Relaxed surfaces of VIr (Cmmm)

Miller indices refer to the conventional cell with roughly a = 5.8 Å, b = 6.7 Å, c = 2.8 Å. A slab's termination, or an adsorbate's site, needn't be the most stable one. Unless it was free, the lattice is the bulk crystal's, which may come from another functional.

A (110) slab (8 Ir and 8 V atoms), relaxed in r2SCAN:
16
Lattice="2.811 0 0 0 4.4257 0 0 0 30.2621" pbc="T T F"
V 0 3.285 7.361
Ir 1.406 1.082 7.682
Ir 1.406 3.35 9.505
V 0 1.122 9.852
V 0 2.637 11.66
Ir 1.406 0.428 11.994
Ir 1.406 2.627 13.892
V 0 0.414 14.243
V 0 1.93 16.019
Ir 1.406 4.142 16.37
Ir 1.406 1.916 18.268
V 0 4.133 18.601
V 0 1.223 20.41
Ir 1.406 3.419 20.758
Ir 1.406 1.262 22.581
V 0 3.485 22.901

A (110) slab (8 Ir and 8 V atoms, net moment 0.5 μB), relaxed in r2SCAN:
16
Lattice="2.811 0 0 0 4.4257 0 0 0 30.1462" pbc="T T F"
Ir 1.406 2.516 7.425
V 0 0.305 7.595
V 0 1.882 9.391
Ir 1.406 4.126 9.76
Ir 1.406 1.923 11.649
V 0 4.13 11.995
V 0 1.235 13.774
Ir 1.406 3.45 14.131
Ir 1.406 1.238 16.016
V 0 3.453 16.372
V 0 0.558 18.151
Ir 1.406 2.765 18.498
Ir 1.406 0.562 20.386
V 0 2.806 20.755
V 0 4.383 22.551
Ir 1.406 2.172 22.721

A (021) slab (20 Ir and 20 V atoms), relaxed in r2SCAN:
40
Lattice="5.243 0 0 1.0572 9.6126 0 0 0 23.4776" pbc="T T F"
V 3.353 2.995 7.331
V 1.26 7.801 7.331
V 1.707 0.499 7.387
Ir 4.364 0.569 7.405
V 4.857 5.306 7.387
Ir 2.271 5.375 7.405
Ir 0.711 2.97 7.587
Ir 3.862 7.776 7.587
Ir 2.601 1.736 9.426
Ir 5.751 6.542 9.426
V 5.23 1.422 9.573
V 1.853 4.24 9.563
V 3.137 6.229 9.573
V 5.004 9.046 9.563
Ir 4.46 3.963 9.701
Ir 2.367 8.77 9.701
Ir 1.102 2.712 11.593
Ir 4.252 7.519 11.593
V 2.439 0.432 11.742
V 3.726 2.398 11.736
V 5.589 5.239 11.742
V 1.633 7.205 11.736
Ir 5.062 0.118 11.885
Ir 2.969 4.925 11.885
Ir 4.855 3.674 13.777
Ir 2.762 8.48 13.777
V 0.934 1.408 13.905
V 2.218 3.397 13.915
V 4.084 6.215 13.905
V 5.368 8.204 13.915
Ir 3.563 1.095 14.052
Ir 1.47 5.901 14.052
Ir 3.36 4.667 15.89
Ir 1.267 9.473 15.89
Ir 1.8 2.262 16.073
V 4.458 2.331 16.091
V 0.719 4.642 16.146
V 2.365 7.138 16.091
Ir 4.95 7.068 16.073
V 3.869 9.448 16.146

A (201) slab (24 Ir and 24 V atoms), relaxed in r2SCAN:
48
Lattice="5.243 0 0 1.8428 10.3212 0 0 0 24.9813" pbc="T T F"
V 3.661 3.087 7.329
V 4.583 8.247 7.329
V 0.89 0.841 7.414
V 1.812 6.002 7.414
Ir 3.542 0.428 7.583
Ir 1.045 3.399 7.585
Ir 4.464 5.588 7.583
Ir 1.966 8.56 7.585
V 2.167 1.807 9.242
V 3.088 6.968 9.242
Ir 4.803 2.166 9.481
Ir 2.985 4.349 9.491
Ir 5.725 7.326 9.481
Ir 3.907 9.509 9.491
V 5.626 4.711 9.651
V 6.547 9.871 9.651
V 0.721 0.6 11.309
V 1.642 5.76 11.309
Ir 3.324 0.897 11.483
Ir 1.462 3.115 11.482
Ir 4.246 6.058 11.483
Ir 2.383 8.276 11.482
V 4.07 3.409 11.67
V 4.991 8.57 11.67
V 5.381 4.5 13.311
V 6.302 9.661 13.311
Ir 5.204 1.851 13.499
Ir 2.746 4.794 13.499
Ir 6.126 7.012 13.499
Ir 3.667 9.955 13.499
V 2.565 2.149 13.673
V 3.486 7.309 13.673
V 3.825 3.199 15.33
V 4.746 8.359 15.33
Ir 3.726 0.583 15.5
Ir 1.222 3.56 15.49
Ir 4.647 5.743 15.5
Ir 2.144 8.721 15.49
V 1.119 0.941 15.739
V 2.04 6.102 15.739
Ir 4.987 2.321 17.398
Ir 3.163 4.51 17.397
Ir 5.908 7.481 17.398
Ir 4.084 9.671 17.397
V 2.395 1.908 17.567
V 3.317 7.068 17.567
V 5.789 4.822 17.652
V 6.71 9.983 17.652

A (100) slab (16 Ir and 16 V atoms, net moment 2.6 μB), relaxed in r2SCAN:
32
Lattice="2.811 0 0 0 13.4622 0 0 0 26.0536" pbc="T T F"
Ir 1.406 4.888 7.471
Ir 1.406 8.554 7.481
V 0 6.721 8.391
V 0 0.004 8.524
V 0 3.355 8.973
V 0 10.103 8.973
Ir 1.406 1.452 10.108
Ir 1.406 12.02 10.099
Ir 1.406 5.293 10.164
Ir 1.406 8.177 10.165
V 0 3.364 11.323
V 0 10.104 11.319
V 0 -0.001 11.871
V 0 6.735 11.857
Ir 1.406 1.911 13.024
Ir 1.406 4.823 13.029
Ir 1.406 8.646 13.03
Ir 1.406 11.551 13.024
V 0 0 14.197
V 0 6.736 14.183
V 0 3.371 14.73
V 0 10.093 14.735
Ir 1.406 1.442 15.89
Ir 1.406 5.283 15.945
Ir 1.406 12.02 15.889
Ir 1.406 8.177 15.955
V 0 3.38 17.081
V 0 10.094 17.081
V 0 6.731 17.53
V 0 0.014 17.663
Ir 1.406 1.847 18.583
Ir 1.406 11.643 18.573
